Relaxed structures: AlAs0.25Sb0.75/GaSb on AlAs0.1875Sb0.8125(110)

Each layer is strained to the substrate's lattice, and an alloy is one quasirandom cell.

Bulk AlAs0.25Sb0.75, strained in its (110) plane (16 Al, 4 As and 12 Sb atoms), relaxed in r2SCAN+rVV10:
32
Lattice="8.5857 0 0 0 12.142 0 0 0 8.514" pbc="T T T"
As 2.127 4.525 1.093
Sb 6.454 4.531 1.085
Al 0.119 6.002 1.066
Al 4.169 5.981 1.083
As 2.122 10.654 1.081
Sb 6.458 10.669 1.08
Al 4.178 12.052 1.071
Al 0.11 0.002 1.161
Al 2.054 3.021 3.096
As 0.068 1.488 3.172
Sb 4.253 1.501 3.176
Al 6.558 2.887 3.183
Sb 0.057 7.623 3.17
Sb 4.231 7.623 3.171
Al 6.437 9.079 3.176
Al 2.143 9.278 3.192
Al 0.124 0.024 5.217
Sb 2.131 4.521 5.305
Sb 6.458 4.523 5.296
Al 0.02 6.096 5.322
Al 4.274 6.071 5.306
As 2.122 10.657 5.302
Sb 6.457 10.665 5.304
Al 4.165 12.078 5.313
Al 2.126 9.298 7.449
Sb 0.055 1.488 7.462
Sb 4.235 1.492 7.466
Al 6.443 2.976 7.453
Sb 0.056 7.623 7.474
Sb 4.233 7.622 7.473
Al 6.451 9.104 7.466
Al 2.139 3.117 7.56

A superlattice of the two layers (32 Al, 8 As, 32 Ga and 56 Sb atoms), relaxed in r2SCAN:
128
Lattice="8.5857 0 0 0 12.142 0 0 0 34.3701" pbc="T T T"
Al 0.117 5.967 1.045
Sb 6.457 10.659 1.039
Al 4.175 12.041 1.028
As 2.123 4.493 1.066
Sb 6.456 4.508 1.088
Al 4.169 5.932 1.081
As 2.12 10.648 1.114
Al 0.11 12.137 1.151
Sb 4.254 1.476 3.148
Al 2.054 2.996 3.07
Sb 0.06 7.612 3.137
Sb 4.229 7.611 3.145
Al 6.438 9.066 3.138
As 0.069 1.464 3.169
Al 6.561 2.855 3.17
Al 2.143 9.271 3.202
Al 0.122 0.002 5.207
Sb 2.132 4.509 5.271
Sb 6.457 4.509 5.27
Al 0.019 6.082 5.291
Al 4.276 6.058 5.28
As 2.123 10.644 5.302
Sb 6.456 10.644 5.275
Al 4.167 12.06 5.292
Sb 0.052 1.479 7.438
Sb 4.239 1.479 7.443
Al 6.442 2.967 7.429
Sb 4.237 7.604 7.449
Al 6.452 9.088 7.44
Al 2.129 9.276 7.427
Al 2.141 3.102 7.524
Sb 0.056 7.605 7.451
As 2.128 4.513 9.566
Sb 6.454 4.519 9.576
Al 0.119 5.987 9.561
Al 4.169 5.967 9.572
As 2.123 10.642 9.553
Sb 6.457 10.649 9.572
Al 4.18 12.04 9.565
Al 0.108 12.126 9.641
As 0.071 1.477 11.643
Al 2.053 3.012 11.565
Al 2.143 9.265 11.647
Sb 4.25 1.491 11.673
Al 6.561 2.866 11.664
Sb 0.063 7.602 11.673
Sb 4.226 7.603 11.665
Al 6.438 9.051 11.665
Al 0.113 0.015 13.683
As 2.12 10.658 13.73
Sb 2.126 4.5 13.777
Sb 6.461 4.5 13.773
Al 4.283 6.032 13.793
Al 0.01 6.073 13.834
Sb 6.46 10.659 13.777
Al 4.175 12.061 13.81
Al 2.137 9.219 15.794
Sb 0.014 1.471 15.928
Sb 4.273 7.621 15.924
Sb 4.279 1.469 15.976
Al 2.145 3.025 15.983
Al 6.441 3.007 15.959
Sb 0.019 7.624 15.975
Al 6.445 9.141 15.958
Ga 0.004 0.002 18.13
Sb 2.15 4.577 18.144
Sb 6.436 4.578 18.112
Ga 0.008 6.107 18.145
Ga 4.285 6.123 18.117
Sb 2.15 10.622 18.084
Ga 4.289 0.01 18.168
Sb 6.435 10.631 18.158
Sb 4.295 1.542 20.31
Sb 8.584 1.539 20.283
Ga 2.147 3.064 20.31
Ga 6.439 3.076 20.292
Sb 4.296 7.602 20.302
Sb 8.582 7.602 20.314
Ga 2.146 9.121 20.272
Ga 6.44 9.13 20.323
Sb 2.146 10.637 22.449
Ga 0.002 0.028 22.458
Ga 4.291 0.024 22.469
Sb 2.146 4.564 22.482
Sb 6.44 4.565 22.472
Ga 0.002 6.09 22.476
Ga 4.291 6.09 22.469
Sb 6.44 10.643 22.48
Sb 0.003 1.527 24.638
Sb 4.29 1.527 24.639
Ga 6.439 3.052 24.638
Sb 0.002 7.602 24.639
Sb 4.291 7.601 24.638
Ga 2.146 9.135 24.635
Ga 6.44 9.128 24.642
Ga 2.146 3.057 24.65
Ga 0.001 0.022 26.813
Ga 4.292 0.018 26.804
Sb 2.145 4.558 26.825
Sb 6.44 4.562 26.806
Ga 0.001 6.088 26.802
Ga 4.291 6.087 26.806
Sb 2.146 10.633 26.822
Sb 6.44 10.639 26.806
Sb 4.298 1.526 28.967
Sb 8.58 1.523 28.993
Ga 2.146 3.046 28.998
Ga 6.439 3.066 28.984
Sb 4.298 7.605 28.97
Sb 8.58 7.604 28.962
Ga 2.145 9.123 29.003
Ga 6.44 9.139 28.975
Ga 4.286 0.022 31.131
Ga 0.007 6.099 31.121
Ga 4.285 6.119 31.146
Ga 0.005 0.01 31.165
Sb 2.15 4.578 31.154
Sb 6.434 4.571 31.158
Sb 2.15 10.627 31.189
Sb 6.434 10.62 31.161
Sb 0.035 1.525 33.335
Sb 4.254 1.525 33.294
Ga 6.44 3.009 33.296
Sb 0.036 7.58 33.304
Sb 4.255 7.582 33.349
Ga 6.447 9.073 33.313
Ga 2.142 3.116 33.357
Ga 2.135 9.188 33.428
